Relaxed surfaces of TaGa2 (Cmmm)

Miller indices refer to the conventional cell with roughly a = 12.8 Å, b = 3.8 Å, c = 4.0 Å. A slab's termination, or an adsorbate's site, needn't be the most stable one. Unless it was free, the lattice is the bulk crystal's, which may come from another functional.

A (311) slab (16 Ga and 8 Ta atoms), relaxed in RPBE:
24
Lattice="5.4909 0 0 -1.3779 7.8365 0 0 0 22.2014" pbc="T T F"
Ga -0.058 2.483 7.295
Ga 1.255 5.197 7.319
Ga 4.002 5.174 7.322
Ga 3.994 0.144 7.388
Ta 2.647 2.746 7.849
Ta -0.147 7.693 7.812
Ga 2.759 0.856 9.887
Ga 1.278 3.646 9.884
Ga 4.065 3.615 9.931
Ta 2.645 6.109 9.893
Ta -0.014 1.117 10.001
Ga -0.069 6.22 10.026
Ta 0.028 4.457 12.2
Ga 4.196 7.19 12.176
Ga 4.227 1.927 12.318
Ga 1.44 1.958 12.27
Ga 2.746 4.717 12.314
Ta 1.482 7.301 12.308
Ta 2.857 2.827 14.353
Ta 4.274 5.717 14.389
Ga 1.511 5.43 14.814
Ga 1.503 0.4 14.879
Ga 4.249 0.376 14.883
Ga 0.072 3.091 14.906

A (311) slab with H added as an adsorbate (32 Ga, 1 H and 16 Ta atoms), relaxed in RPBE with the first 24 atoms held:
49
Lattice="4.113 7.8365 0 -6.8688 7.8365 0 0 0 22.2014" pbc="T T F"
Ga -0.058 2.483 6.045
Ga -1.436 10.319 6.045
Ga -4.236 5.197 6.069
Ga -1.489 5.174 6.072
Ga 1.255 5.197 6.069
Ga -2.875 7.98 6.138
Ga 2.616 7.98 6.138
Ga -2.867 13.01 6.072
Ta -5.638 7.693 6.562
Ta -0.147 7.693 6.562
Ta -4.221 10.583 6.599
Ta 1.269 10.583 6.599
Ga 1.278 3.646 8.634
Ta -2.846 6.109 8.643
Ta 2.645 6.109 8.643
Ga -4.11 8.693 8.637
Ga 1.381 8.693 8.637
Ga -0.1 11.482 8.634
Ga -1.426 3.615 8.681
Ga -2.804 11.452 8.681
Ta -0.014 1.117 8.751
Ga -0.069 6.22 8.776
Ta -1.392 8.953 8.751
Ga -1.447 14.056 8.776
Ta -0.014 4.456 10.919
Ga -1.306 7.187 10.92
Ga -2.669 15.01 10.927
Ta 1.489 7.313 11.046
Ga 0.077 9.802 11.006
Ta -1.387 12.279 10.957
Ga -1.246 1.916 11.057
Ga -2.79 4.729 11.065
Ta -4.028 7.335 11.08
Ga -5.43 9.822 11.065
Ga -2.646 9.755 11.063
Ga -4.158 12.544 11.062
Ta -1.259 5.721 13.133
Ta 1.528 10.654 13.092
Ta -3.904 10.724 13.153
Ta -2.639 13.528 13.167
Ga 1.414 5.544 13.448
Ga -4.003 5.406 13.597
Ga 0.156 8.206 13.591
Ga -5.332 8.251 13.646
Ga -1.188 10.801 13.564
Ga 0.114 3.131 13.695
Ga -2.612 8.196 13.686
Ga 2.914 8.241 13.668
H -3.297 12.124 14.363

A (311) slab with H added as an adsorbate (32 Ga, 1 H and 16 Ta atoms), relaxed in RPBE with the first 24 atoms held:
49
Lattice="4.113 7.8365 0 -6.8688 7.8365 0 0 0 22.2014" pbc="T T F"
Ga -0.058 2.483 6.045
Ga -1.436 10.319 6.045
Ga -4.236 5.197 6.069
Ga -1.489 5.174 6.072
Ga 1.255 5.197 6.069
Ga -2.875 7.98 6.138
Ga 2.616 7.98 6.138
Ga -2.867 13.01 6.072
Ta -5.638 7.693 6.562
Ta -0.147 7.693 6.562
Ta -4.221 10.583 6.599
Ta 1.269 10.583 6.599
Ga 1.278 3.646 8.634
Ta -2.846 6.109 8.643
Ta 2.645 6.109 8.643
Ga -4.11 8.693 8.637
Ga 1.381 8.693 8.637
Ga -0.1 11.482 8.634
Ga -1.426 3.615 8.681
Ga -2.804 11.452 8.681
Ta -0.014 1.117 8.751
Ga -0.069 6.22 8.776
Ta -1.392 8.953 8.751
Ga -1.447 14.056 8.776
Ta 0.027 4.444 10.946
Ga -1.299 7.191 10.917
Ga -2.684 15.018 10.918
Ga -2.724 4.688 11.021
Ga -5.419 9.785 10.997
Ga 0.058 9.79 11.002
Ta -1.334 12.298 10.964
Ga -4.124 12.557 11.045
Ga -1.26 1.917 11.076
Ta -4.021 7.275 11.126
Ta 1.478 7.307 11.051
Ga -2.647 9.764 11.059
Ta -1.231 5.729 13.125
Ta -4.019 10.699 13.083
Ta 1.447 10.657 13.096
Ta -2.599 13.613 13.181
Ga -3.944 5.385 13.435
Ga 1.497 5.447 13.538
Ga -2.645 8.216 13.629
Ga 0.108 8.21 13.605
Ga -5.419 8.338 13.556
Ga -1.323 10.852 13.626
Ga 0.034 3.119 13.656
Ga 2.839 8.225 13.671
H -1.385 13.455 14.599

A (311) slab with H added as an adsorbate (32 Ga, 1 H and 16 Ta atoms), relaxed in RPBE with the first 24 atoms held:
49
Lattice="4.113 7.8365 0 -6.8688 7.8365 0 0 0 22.2014" pbc="T T F"
Ga -0.058 2.483 6.045
Ga -1.436 10.319 6.045
Ga -4.236 5.197 6.069
Ga -1.489 5.174 6.072
Ga 1.255 5.197 6.069
Ga -2.875 7.98 6.138
Ga 2.616 7.98 6.138
Ga -2.867 13.01 6.072
Ta -5.638 7.693 6.562
Ta -0.147 7.693 6.562
Ta -4.221 10.583 6.599
Ta 1.269 10.583 6.599
Ga 1.278 3.646 8.634
Ta -2.846 6.109 8.643
Ta 2.645 6.109 8.643
Ga -4.11 8.693 8.637
Ga 1.381 8.693 8.637
Ga -0.1 11.482 8.634
Ga -1.426 3.615 8.681
Ga -2.804 11.452 8.681
Ta -0.014 1.117 8.751
Ga -0.069 6.22 8.776
Ta -1.392 8.953 8.751
Ga -1.447 14.056 8.776
Ta 0.027 4.433 10.935
Ga -1.28 7.187 10.933
Ta -1.362 12.267 10.947
Ga -2.657 15.024 10.928
Ga -5.43 9.793 11.029
Ga 0.077 9.783 11.011
Ga -1.26 1.918 11.065
Ga -2.753 4.712 11.058
Ta -3.999 7.325 11.062
Ta 1.501 7.292 11.067
Ga -2.607 9.748 11.091
Ga -4.136 12.549 11.07
Ta -1.213 5.692 13.134
Ta 1.477 10.648 13.101
Ta -2.602 13.532 13.129
Ta -4.008 10.643 13.219
Ga -3.983 5.415 13.537
Ga 1.504 5.426 13.557
Ga -5.378 8.182 13.58
Ga -2.593 8.177 13.644
Ga 0.138 8.209 13.621
Ga 2.877 8.213 13.64
Ga 0.06 3.081 13.654
Ga -1.291 10.911 13.673
H -4.156 10.49 14.998
